Relaxed structures: Cm ScAl3N4(010) [wurtzite (11-20)] on R-3c CaCO3(10-11)

2 cells of ScAl3N4(010) on 4 of CaCO3(10-11), with [101] along [1-210]; the film is strained by +3.3% and −1.0% in the plane and −0.7% along its normal. The learned potential PET-MAD placed the film on the substrate, for up to three pairs of terminations. DFT then relaxed up to 6 Å on each side of the interface, with the rest of the substrate held and the rest of the film rigid, and the same atoms of each slab alone.

The interface (72 Al, 36 C, 36 Ca, 96 N, 108 O and 24 Sc atoms), relaxed in r2SCAN+rVV10:
372
Lattice="10.0129 0 0 0 11.5553 0 0 0 50.4" pbc="T T F"
O 2.777 4.423 6.542
O 7.784 4.423 6.542
Ca 0.015 3.711 6.844
Ca 5.021 3.711 6.844
O 0.807 1.594 6.853
O 5.813 1.594 6.853
O 3.828 0.599 7.018
O 8.835 0.599 7.018
C 5.005 0.746 7.432
C 10.011 0.746 7.432
C 2.392 5.277 7.412
C 7.399 5.277 7.412
O 1.149 5.644 7.418
O 6.155 5.644 7.418
O 3.205 5.734 8.312
O 8.212 5.734 8.312
O 0.44 0.129 8.491
O 5.447 0.129 8.491
Ca 2.389 1.366 8.538
Ca 7.395 1.366 8.538
O 1.853 8.537 8.549
O 6.86 8.537 8.549
Ca 4.971 7.295 8.585
Ca 9.978 7.295 8.585
O 4.02 3.015 8.771
O 9.026 3.015 8.771
O 1.138 3.311 9.339
O 6.144 3.311 9.339
C 2.484 8.922 9.57
C 7.49 8.922 9.57
O 3.779 8.967 9.572
O 8.786 8.967 9.572
C 4.897 3.31 9.655
C 9.904 3.31 9.655
Ca 0.004 10.665 10.548
Ca 5.011 10.665 10.548
O 3.183 0.581 10.582
O 8.19 0.581 10.582
Ca 2.491 4.878 10.563
Ca 7.498 4.878 10.563
O 0.688 6.367 10.57
O 5.694 6.367 10.57
O 1.867 9.273 10.656
O 6.874 9.273 10.656
O 4.508 3.661 10.819
O 9.514 3.661 10.819
O 1.236 0.862 11.608
O 6.243 0.862 11.608
C 0.02 6.605 11.649
O 3.743 6.588 11.622
C 5.027 6.605 11.649
O 8.749 6.588 11.622
C 2.521 0.836 11.652
C 7.527 0.836 11.652
O 3.149 1.088 12.741
O 8.155 1.088 12.741
Ca 0 2.524 12.708
Ca 5.006 2.524 12.708
O 1.858 3.96 12.675
O 6.864 3.96 12.675
O 0.645 6.866 12.741
O 5.652 6.866 12.741
Ca 2.503 8.302 12.708
Ca 7.51 8.302 12.708
O 4.361 9.738 12.675
O 9.367 9.738 12.675
C 2.503 4.24 13.758
O 3.794 4.24 13.758
C 7.51 4.24 13.758
O 8.8 4.24 13.758
C 0 10.017 13.758
O 1.291 10.017 13.758
C 5.006 10.017 13.758
O 6.297 10.017 13.758
Ca 2.503 0.177 14.807
Ca 7.51 0.177 14.807
O 0.645 1.613 14.774
O 5.652 1.613 14.774
O 1.858 4.519 14.84
O 6.864 4.519 14.84
Ca 0 5.955 14.807
Ca 5.006 5.955 14.807
O 3.149 7.391 14.774
O 8.155 7.391 14.774
O 4.361 10.297 14.84
O 9.367 10.297 14.84
C 0 1.893 15.857
O 3.716 1.893 15.857
C 5.006 1.893 15.857
O 8.722 1.893 15.857
O 1.212 7.671 15.857
C 2.503 7.671 15.857
O 6.219 7.671 15.857
C 7.51 7.671 15.857
O 0.645 2.173 16.939
O 5.652 2.173 16.939
Ca 2.503 3.609 16.906
Ca 7.51 3.609 16.906
O 4.361 5.045 16.873
O 9.367 5.045 16.873
O 3.149 7.95 16.939
O 8.155 7.95 16.939
Ca 0 9.386 16.906
Ca 5.006 9.386 16.906
O 1.858 10.822 16.873
O 6.864 10.822 16.873
C 0 5.324 17.956
O 1.291 5.324 17.956
C 5.006 5.324 17.956
O 6.297 5.324 17.956
C 2.503 11.102 17.956
O 3.794 11.102 17.956
C 7.51 11.102 17.956
O 8.8 11.102 17.956
Ca 0 1.262 19.005
Ca 5.006 1.262 19.005
O 3.149 2.698 18.972
O 8.155 2.698 18.972
O 4.361 5.604 19.038
O 9.367 5.604 19.038
Ca 2.503 7.04 19.005
Ca 7.51 7.04 19.005
O 0.645 8.476 18.972
O 5.652 8.476 18.972
O 1.858 11.381 19.038
O 6.864 11.381 19.038
O 6.194 3.024 19.977
C 7.49 3.05 20.032
O 1.227 2.998 20.055
C 2.513 2.986 20.052
C 0.029 8.628 20.099
O 3.729 8.631 20.086
O 8.758 8.596 20.105
C 5.02 8.667 20.091
O 2.032 5.973 20.948
Ca 7.51 10.329 20.922
O 6.939 6.113 20.961
Ca 2.466 10.331 20.997
O 3.163 3.25 21.138
O 8.088 3.432 21.082
Ca 5.05 4.672 21.108
Ca 9.983 4.679 21.099
O 9.196 0.336 21.184
O 4.096 0.474 21.175
O 0.683 8.811 21.187
O 5.647 8.898 21.179
O 6.266 0.483 21.712
O 1.205 0.371 22.062
C 5.042 0.552 22.068
C 2.394 6.27 22.13
C 7.362 6.368 22.135
C 9.936 0.378 22.239
O 3.615 6.122 22.537
O 8.613 6.228 22.453
Ca 2.708 1.754 22.892
O 8.241 9.55 22.912
O 1.503 6.596 23.004
O 6.525 6.639 23.07
O 3.179 9.8 23.099
O 0.782 3.213 23.181
O 5.715 3.617 23.247
O 4.751 0.767 23.289
O 9.445 0.422 23.417
Ca 9.995 8.214 23.56
Ca 4.951 8.241 23.674
Ca 7.142 0.986 23.848
C 9.834 3.556 23.954
C 7.547 9.427 23.975
O 8.706 2.99 24.064
C 2.461 9.551 24.123
O 6.456 10.049 24.146
C 4.905 3.841 24.197
O 3.748 3.296 24.28
O 1.312 10.052 24.322
Ca 2.354 5.022 24.432
Ca 7.472 4.956 24.376
O 10.001 4.71 24.572
O 8.048 8.592 24.843
O 2.971 8.644 24.92
O 5.238 4.752 25.076
Sc 0.141 0.097 25.749
N 5.904 1.924 25.97
N 5.562 7.668 26.008
N 8.189 0.18 26.237
Sc 9.954 5.91 26.242
N 3.16 0.322 26.325
Al 7.39 7.745 26.327
N 0.51 7.818 26.257
Al 4.966 0.409 26.381
N 0.598 2.034 26.353
N 2.981 6.049 26.383
Al 4.847 6.036 26.405
N 7.964 5.992 26.387
Al 2.332 7.819 26.432
Al 7.604 1.837 26.612
Al 2.358 1.913 26.64
N 0.633 10.618 27.542
Sc 5.123 3.104 27.569
Sc 5.066 8.866 27.612
Al 9.952 8.873 27.69
Al 2.499 10.735 27.724
Al 7.521 10.782 27.728
N 5.605 10.903 27.748
Al 0 3.073 27.803
N 3.04 3.131 27.849
N 8.046 3.141 27.85
N 0.621 4.824 27.798
N 2.999 8.885 27.835
N 7.968 8.882 27.776
Al 2.485 4.993 27.869
N 5.526 5.107 27.889
Al 7.431 5.063 27.893
Sc 0.091 0.201 29.192
N 5.622 2.013 29.248
Al 4.967 0.245 29.341
N 8.007 0.221 29.346
N 5.599 7.795 29.296
N 2.983 0.251 29.356
Al 7.507 2.091 29.424
N 0.548 2.243 29.422
Sc 0.061 6.022 29.362
N 2.97 6.049 29.428
Al 4.934 6.045 29.422
N 7.988 6.017 29.436
Al 7.488 7.897 29.379
Al 2.421 7.987 29.414
N 0.51 8.069 29.366
Al 2.45 2.177 29.452
Sc 5.077 3.123 30.899
Sc 5.064 8.917 30.916
N 7.976 8.945 30.948
Al 9.949 8.956 30.938
N 0.589 10.714 30.896
Al 7.445 10.867 30.94
N 5.531 10.961 30.94
N 2.995 3.14 30.984
N 7.977 3.159 30.959
Al 9.955 3.153 30.958
N 0.605 4.901 30.958
Al 2.486 5.02 30.989
Al 7.424 5.088 30.985
N 5.52 5.16 30.983
N 2.974 8.926 30.977
Al 2.474 10.805 30.952
N 7.957 0.248 32.538
Sc 0.033 0.251 32.539
N 2.984 0.286 32.538
Al 4.956 0.29 32.539
N 5.626 2.034 32.539
Al 7.498 2.143 32.538
Al 2.411 2.205 32.538
N 0.498 2.285 32.539
Sc 0.033 6.029 32.539
N 7.957 6.026 32.538
N 2.984 6.064 32.538
Al 4.956 6.068 32.539
N 5.626 7.811 32.539
Al 7.498 7.921 32.538
Al 2.411 7.983 32.538
N 0.498 8.063 32.539
N 2.951 3.137 34.129
Sc 5.039 3.14 34.129
N 7.991 3.175 34.128
Al 9.963 3.179 34.129
N 0.62 4.922 34.129
Al 2.491 5.032 34.129
Al 7.418 5.094 34.128
N 5.504 5.174 34.129
N 2.951 8.915 34.129
Sc 5.039 8.917 34.129
N 7.991 8.953 34.128
Al 9.963 8.957 34.129
N 0.62 10.7 34.129
Al 2.491 10.81 34.129
Al 7.418 10.872 34.128
N 5.504 10.952 34.129
N 7.957 0.248 35.719
Sc 0.033 0.251 35.719
N 2.984 0.286 35.718
Al 4.956 0.29 35.719
N 5.626 2.034 35.719
Al 7.498 2.143 35.719
Al 2.411 2.205 35.719
N 0.498 2.285 35.719
Sc 0.033 6.029 35.719
N 7.957 6.026 35.719
N 2.984 6.064 35.718
Al 4.956 6.068 35.719
N 5.626 7.811 35.719
Al 7.498 7.921 35.719
Al 2.411 7.983 35.719
N 0.498 8.063 35.719
N 2.951 3.137 37.309
Sc 5.039 3.14 37.31
N 7.991 3.175 37.309
Al 9.963 3.179 37.309
N 0.62 4.922 37.31
Al 2.491 5.032 37.309
Al 7.418 5.094 37.309
N 5.504 5.174 37.31
N 2.951 8.915 37.309
Sc 5.039 8.917 37.31
N 7.991 8.953 37.309
Al 9.963 8.957 37.309
N 0.62 10.7 37.31
Al 2.491 10.81 37.309
Al 7.418 10.872 37.309
N 5.504 10.952 37.31
N 7.957 0.248 38.899
Sc 0.033 0.251 38.9
N 2.984 0.286 38.899
Al 4.956 0.29 38.9
N 5.626 2.034 38.9
Al 7.498 2.143 38.899
Al 2.411 2.205 38.899
N 0.498 2.285 38.9
Sc 0.033 6.029 38.9
N 7.957 6.026 38.899
N 2.984 6.064 38.899
Al 4.956 6.068 38.9
N 5.626 7.811 38.9
Al 7.498 7.921 38.899
Al 2.411 7.983 38.899
N 0.498 8.063 38.9
Al 2.488 5.012 40.445
Al 7.429 5.081 40.43
Al 2.488 10.789 40.445
Al 7.429 10.858 40.43
N 2.97 3.124 40.452
Sc 5.053 3.118 40.546
N 7.991 3.159 40.472
Al 9.971 3.172 40.47
N 0.603 4.932 40.538
N 5.518 5.165 40.468
N 2.97 8.902 40.452
Sc 5.053 8.896 40.546
N 7.991 8.936 40.472
Al 9.971 8.949 40.47
N 0.603 10.709 40.538
N 5.518 10.942 40.468
N 8.01 0.251 42.022
N 8.01 6.029 42.022
N 2.989 0.243 42.061
Al 4.959 0.225 42.1
Al 7.492 2.108 42.071
Al 2.489 2.166 42.071
N 0.571 2.29 42.07
N 2.989 6.021 42.061
Al 4.959 6.002 42.1
Al 2.489 7.944 42.071
Al 7.492 7.885 42.071
N 0.571 8.068 42.07
Sc 0.09 0.261 42.21
N 5.621 1.987 42.187
Sc 0.09 6.039 42.21
N 5.621 7.765 42.187
Al 7.335 4.856 43.276
Al 7.335 10.634 43.276
Al 9.875 3.355 43.401
Al 2.438 4.76 43.377
Al 9.875 9.133 43.401
Al 2.438 10.538 43.377
N 3.156 3.12 43.501
N 8.066 3.202 43.501
N 5.568 5 43.549
N 3.156 8.898 43.501
N 8.066 8.98 43.501
N 5.568 10.777 43.549
N 0.688 4.899 43.775
N 0.688 10.677 43.775
Sc 5.096 3.067 43.86
Sc 5.096 8.845 43.86

The strained slab of Cm ScAl3N4(010) [wurtzite (11-20)] alone (72 Al, 96 N and 24 Sc atoms), relaxed in r2SCAN+rVV10:
192
Lattice="10.0129 0 0 0 11.5553 0 0 0 32" pbc="T T F"
Sc 0.105 0.134 7.056
N 5.732 1.982 7.134
Sc 0.105 5.911 7.056
N 5.732 7.76 7.134
N 8.195 0.214 7.443
N 3.104 0.287 7.433
N 0.591 2.056 7.413
N 8.195 5.992 7.443
N 3.104 6.065 7.433
N 0.591 7.834 7.413
Al 4.908 0.435 7.516
Al 4.908 6.213 7.516
Al 7.481 1.854 7.555
Al 7.481 7.632 7.555
Al 2.36 1.929 7.672
Al 2.36 7.707 7.672
Sc 5.129 3.134 8.7
N 0.653 4.842 8.723
Sc 5.129 8.912 8.7
N 0.653 10.62 8.723
Al 9.992 3.094 8.833
Al 9.992 8.872 8.833
N 3.044 3.117 8.914
N 8.028 3.114 8.871
Al 2.518 4.97 8.854
Al 7.524 5.034 8.869
N 5.61 5.152 8.864
N 3.044 8.895 8.914
N 8.028 8.892 8.871
Al 2.518 10.748 8.854
Al 7.524 10.811 8.869
N 5.61 10.93 8.864
Sc 0.085 0.229 10.332
Sc 0.085 6.006 10.332
N 5.634 2.019 10.371
N 5.634 7.796 10.371
N 8.014 0.219 10.476
N 3.004 0.256 10.463
Al 4.982 0.261 10.457
Al 7.52 2.096 10.477
Al 2.457 2.187 10.515
N 0.552 2.272 10.472
N 3.004 6.033 10.463
Al 4.982 6.039 10.457
N 8.014 5.997 10.476
Al 7.52 7.874 10.477
N 0.552 8.05 10.473
Al 2.457 7.965 10.515
Sc 5.089 3.127 11.995
N 8.001 3.156 12.029
Al 9.975 3.165 12.026
N 0.615 4.923 11.991
Al 2.498 5.022 12.039
Al 7.457 5.08 12.038
N 5.547 5.165 12.033
Sc 5.089 8.905 11.995
N 8.001 8.933 12.029
Al 9.975 8.943 12.026
N 0.615 10.701 11.991
Al 2.498 10.8 12.039
N 5.547 10.943 12.033
Al 7.457 10.857 12.038
N 3.002 3.141 12.057
N 3.002 8.918 12.057
Sc 0.054 0.242 13.614
N 7.979 0.239 13.613
N 3.006 0.277 13.613
Al 4.978 0.281 13.614
N 5.648 2.025 13.614
Al 7.519 2.134 13.613
Al 2.433 2.196 13.613
N 0.519 2.276 13.614
Sc 0.054 6.02 13.614
N 7.979 6.017 13.613
N 3.006 6.055 13.613
Al 4.978 6.059 13.614
N 5.648 7.802 13.614
Al 7.519 7.912 13.613
Al 2.433 7.974 13.613
N 0.519 8.054 13.614
N 2.972 3.128 15.204
Sc 5.061 3.131 15.204
N 8.012 3.166 15.203
Al 9.984 3.17 15.204
N 0.641 4.913 15.204
Al 2.513 5.023 15.204
Al 7.439 5.085 15.203
N 5.526 5.165 15.204
N 2.972 8.906 15.204
Sc 5.061 8.908 15.204
N 8.012 8.944 15.203
Al 9.984 8.948 15.204
N 0.641 10.691 15.204
Al 2.513 10.801 15.204
N 5.526 10.943 15.204
Al 7.439 10.863 15.203
Sc 0.054 0.242 16.794
N 7.979 0.239 16.794
N 3.006 0.277 16.794
Al 4.978 0.281 16.794
N 5.648 2.025 16.794
Al 7.519 2.134 16.794
Al 2.433 2.196 16.794
N 0.519 2.276 16.794
Sc 0.054 6.02 16.794
N 7.979 6.017 16.794
N 3.006 6.055 16.794
Al 4.978 6.059 16.794
N 5.648 7.802 16.794
Al 7.519 7.912 16.794
Al 2.433 7.974 16.794
N 0.519 8.054 16.794
N 2.972 3.128 18.384
Sc 5.061 3.131 18.384
N 8.012 3.166 18.384
Al 9.984 3.17 18.384
N 0.641 4.913 18.385
Al 2.513 5.023 18.384
Al 7.439 5.085 18.384
N 5.526 5.165 18.385
N 2.972 8.906 18.384
Sc 5.061 8.908 18.384
N 8.012 8.944 18.384
Al 9.984 8.948 18.384
N 0.641 10.691 18.385
Al 2.513 10.801 18.384
N 5.526 10.943 18.385
Al 7.439 10.863 18.384
Sc 0.054 0.242 19.975
N 7.979 0.239 19.974
N 3.006 0.277 19.974
Al 4.978 0.281 19.975
N 5.648 2.025 19.975
Al 7.519 2.134 19.974
Al 2.433 2.196 19.974
N 0.519 2.276 19.975
Sc 0.054 6.02 19.975
N 7.979 6.017 19.974
N 3.006 6.055 19.974
Al 4.978 6.059 19.975
N 5.648 7.802 19.975
Al 7.519 7.912 19.974
Al 2.433 7.974 19.974
N 0.519 8.054 19.975
N 2.991 3.115 21.527
N 8.012 3.15 21.547
Al 9.992 3.163 21.545
Al 2.51 5.003 21.52
Al 7.451 5.072 21.505
N 5.54 5.155 21.543
N 2.991 8.893 21.527
N 8.012 8.927 21.547
Al 9.992 8.94 21.545
Al 2.51 10.78 21.52
Al 7.451 10.849 21.505
N 5.54 10.933 21.543
Sc 5.075 3.109 21.621
N 0.625 4.923 21.613
Sc 5.075 8.887 21.621
N 0.625 10.7 21.613
N 3.011 0.234 23.136
N 8.032 0.242 23.097
Al 7.513 2.099 23.146
Al 2.51 2.157 23.146
N 0.593 2.281 23.145
N 3.011 6.012 23.136
N 8.032 6.019 23.097
Al 2.51 7.935 23.146
Al 7.513 7.876 23.146
N 0.593 8.059 23.145
Al 4.98 0.216 23.175
Al 4.98 5.993 23.175
Sc 0.111 0.252 23.285
N 5.643 1.978 23.262
Sc 0.111 6.03 23.285
N 5.643 7.756 23.262
Al 7.356 4.847 24.351
Al 7.356 10.625 24.351
Al 9.896 3.346 24.477
Al 2.46 4.751 24.452
Al 9.896 9.124 24.477
Al 2.46 10.529 24.452
N 3.178 3.111 24.576
N 8.088 3.193 24.576
N 5.589 4.991 24.624
N 3.178 8.889 24.576
N 8.088 8.971 24.576
N 5.589 10.768 24.624
N 0.71 4.89 24.85
N 0.71 10.668 24.85
Sc 5.117 3.058 24.934
Sc 5.117 8.835 24.934
